Relaxed point defects in Al2SbP (I-42d)

Each is one defect in a periodic cell, named by the atoms that it adds and removes. Nearby atoms may have rearranged, and its site needn't be the most stable one. Unless it was free, the lattice is the bulk crystal's, which may come from another functional.

One interstitial Pd atom (Al24P12PdSb12, charge +2, atomic moments summing to 1.1 μB), relaxed in r2SCAN:
49
Lattice="2.9141 -8.7422 -5.7847 2.9141 8.7422 -5.7847 8.7422 -2.9141 5.7847" pbc="T T T"
Sb 5.809 -2.996 -8.717
P 8.712 -0.055 -8.68
Al 7.212 -1.299 -7.296
Al 4.383 1.221 -7.271
Al 4.363 -4.595 -7.195
P 5.796 -5.844 -5.762
Sb 8.783 -2.955 -5.81
P 5.816 -0.048 -5.836
P 11.654 -0.02 -5.785
Sb 2.918 8.698 -5.788
Pd 9.07 -5.718 -5.495
Al 7.069 1.418 -4.446
Al 4.593 4.369 -4.435
Al 4.565 -7.319 -4.332
Al 7.012 -4.399 -4.315
Al 12.893 -4.392 -4.343
Al 4.602 -1.455 -4.345
Al 10.451 -1.484 -4.344
Sb 8.727 -0.008 -2.957
P 5.829 2.886 -3.043
Sb 2.914 -5.827 -2.907
P 5.851 -2.885 -2.889
P 11.666 -2.934 -2.912
Sb 2.955 0.006 -2.873
Sb 8.742 -5.853 -2.774
Al 7.339 4.099 -1.657
Al 4.382 -4.149 -1.485
Al 1.466 -1.681 -1.479
Al 7.329 -1.662 -1.464
Al 10.187 1.65 -1.511
Al 4.394 1.76 -1.478
Al 10.202 -10.016 -1.406
Al 7.242 -7.608 -1.441
Al 10.238 -4.1 -1.421
Sb 5.85 -5.822 -0.054
Sb 11.644 -0.018 -0.05
Sb 11.644 -5.822 0.013
P 2.93 -2.909 -0.049
P 8.742 -2.897 0.008
Sb 5.841 0.045 0.016
P 8.733 2.874 0.012
Al 9.965 -7.293 1.441
Al 7.532 -4.397 1.409
Al 4.121 -1.459 1.419
Al 10.02 -1.471 1.448
Al 7.623 1.356 1.541
Sb 5.856 -2.882 2.835
P 8.738 -5.828 2.878
P 8.787 -0.075 2.967

One interstitial Pd atom (Al24P12PdSb12, charge +4), loosely relaxed in r2SCAN:
49
Lattice="2.9141 -8.7422 -5.7847 2.9141 8.7422 -5.7847 8.7422 -2.9141 5.7847" pbc="T T T"
Sb 5.837 -2.89 -8.668
Al 4.469 1.098 -7.339
Al 4.389 -4.556 -7.173
Al 7.32 -1.215 -7.243
Sb 2.959 -8.674 -5.809
Sb 8.757 -2.9 -5.773
P 5.843 -0.017 -5.761
Sb 3.148 2.821 -5.779
P 5.824 -5.787 -5.742
Al 12.92 -4.312 -4.366
Al 10.452 -1.446 -4.374
Al 7.072 1.463 -4.359
Al 4.61 -7.257 -4.32
Al 7.052 -4.326 -4.339
Al 4.601 -1.461 -4.336
Al 4.677 4.424 -4.322
P 5.829 -8.715 -2.889
Sb 2.89 -5.785 -2.876
Sb 8.701 -5.777 -2.85
P 5.813 -2.894 -2.881
P 11.654 -2.906 -2.922
Sb 8.731 -0.026 -2.9
Sb 2.907 0.086 -2.913
P 5.838 2.899 -2.888
P 11.659 2.903 -2.859
Al 7.266 -7.496 -1.45
Al 10.212 -4.133 -1.462
Al 1.449 -1.67 -1.464
Al 7.273 -1.692 -1.46
Al 10.124 1.69 -1.505
Al 7.259 4.172 -1.515
Al 10.141 -9.969 -1.446
Al 4.373 -4.124 -1.443
Al 4.341 1.747 -1.438
P 8.725 -8.701 -0.007
Sb 5.813 -5.809 0.001
Sb 11.64 -5.778 0.023
P 2.921 -2.861 -0.01
P 8.709 -2.935 -0.016
Sb 5.787 -0.006 -0.043
P 8.718 3.012 0.026
Pd 9.796 1.086 1.024
Al 9.965 -7.278 1.431
Al 7.503 -4.404 1.442
Al 9.887 -1.485 1.395
Al 4.125 -1.42 1.438
Al 7.334 1.487 1.427
Sb 5.833 -2.892 2.866
P 8.773 0.041 2.956
